Relaxed crystal structures

Mn4Al5Si3 (P4mm), relaxed in r2SCAN:
{"group": "P4mm", "cell": {"a": 4.254, "c": 8.093}, "sites": [["Mn", "1a", 0, 0, 0.268], ["Mn", "1b", 0.5, 0.5, 0.2711], ["Mn", "2c", 0.5, 0, 0.729], ["Al", "1a", 0, 0, 0.578], ["Al", "1a", 0, 0, 0.8975], ["Al", "1b", 0.5, 0.5, 0.8981], ["Al", "2c", 0.5, 0, 0.0971], ["Si", "1b", 0.5, 0.5, 0.5839], ["Si", "2c", 0.5, 0, 0.4066]]}

Mn4Al3Si5 (P4mm), relaxed in PBEsol:
{"group": "P4mm", "cell": {"a": 4.261, "c": 7.773}, "sites": [["Mn", "1a", 0, 0, 0.273], ["Mn", "1b", 0.5, 0.5, 0.2717], ["Mn", "2c", 0.5, 0, 0.7344], ["Si", "1a", 0, 0, 0.5849], ["Si", "1a", 0, 0, 0.8986], ["Al", "1b", 0.5, 0.5, 0.9049], ["Al", "2c", 0.5, 0, 0.095], ["Si", "1b", 0.5, 0.5, 0.5875], ["Si", "2c", 0.5, 0, 0.4151]]}

Mn10Al11Si9 (P4), relaxed in r2SCAN:
{"group": "P4", "cell": {"a": 6.71, "c": 8.012}, "sites": [["Mn", "1a", 0, 0, 0.27], ["Mn", "4d", 0.2004, 0.4012, 0.277], ["Mn", "4d", 0.3054, 0.1039, 0.7281], ["Mn", "1b", 0.5, 0.5, 0.7243], ["Al", "1a", 0, 0, 0.5835], ["Al", "1a", 0, 0, 0.9002], ["Al", "4d", 0.1994, 0.4, 0.9002], ["Al", "4d", 0.3004, 0.1006, 0.101], ["Al", "1b", 0.5, 0.5, 0.1031], ["Si", "4d", 0.1963, 0.3962, 0.5861], ["Si", "4d", 0.2999, 0.1007, 0.4134], ["Si", "1b", 0.5, 0.5, 0.4165]]}

Mn9Be5Si13 (I4mm), relaxed in PBEsol:
{"group": "I4mm", "cell": {"a": 8.732, "c": 7.388}, "sites": [["Mn", "2a", 0, 0, 0], ["Mn", "8d", 0.3284, 0, -0.0071], ["Mn", "8c", 0.3311, 0.3311, -0.0021], ["Be", "8d", 0.3358, 0, 0.3363], ["Be", "2a", 0, 0, 0.6566], ["Si", "2a", 0, 0, 0.3538], ["Si", "8d", 0.3443, 0, 0.6543], ["Si", "8c", 0.3374, 0.3374, 0.3287], ["Si", "8c", 0.3342, 0.3342, 0.6672]]}

Mn7Be4Si10 (I4/mmm), relaxed in PBEsol:
{"group": "I4/mmm", "cell": {"a": 2.912, "c": 51.988}, "sites": [["Mn", "2a", 0, 0, 0], ["Mn", "4e", 0, 0, 0.4277], ["Mn", "4e", 0, 0, 0.1426], ["Mn", "4e", 0, 0, 0.2854], ["Be", "4e", 0, 0, 0.4785], ["Be", "4e", 0, 0, 0.3348], ["Si", "4e", 0, 0, 0.0455], ["Si", "4e", 0, 0, 0.0942], ["Si", "4e", 0, 0, 0.3784], ["Si", "4e", 0, 0, 0.1878], ["Si", "4e", 0, 0, 0.2364]]}

Mn9Be5Si13 (I4mm), relaxed in r2SCAN:
{"group": "I4mm", "cell": {"a": 8.73, "c": 7.389}, "sites": [["Mn", "2a", 0, 0, 0], ["Mn", "8d", 0.3284, 0, -0.0078], ["Mn", "8c", 0.3311, 0.3311, -0.0026], ["Be", "8d", 0.3356, 0, 0.3361], ["Be", "2a", 0, 0, 0.6554], ["Si", "2a", 0, 0, 0.3522], ["Si", "8d", 0.3444, 0, 0.6539], ["Si", "8c", 0.3374, 0.3374, 0.3287], ["Si", "8c", 0.3339, 0.3339, 0.6659]]}
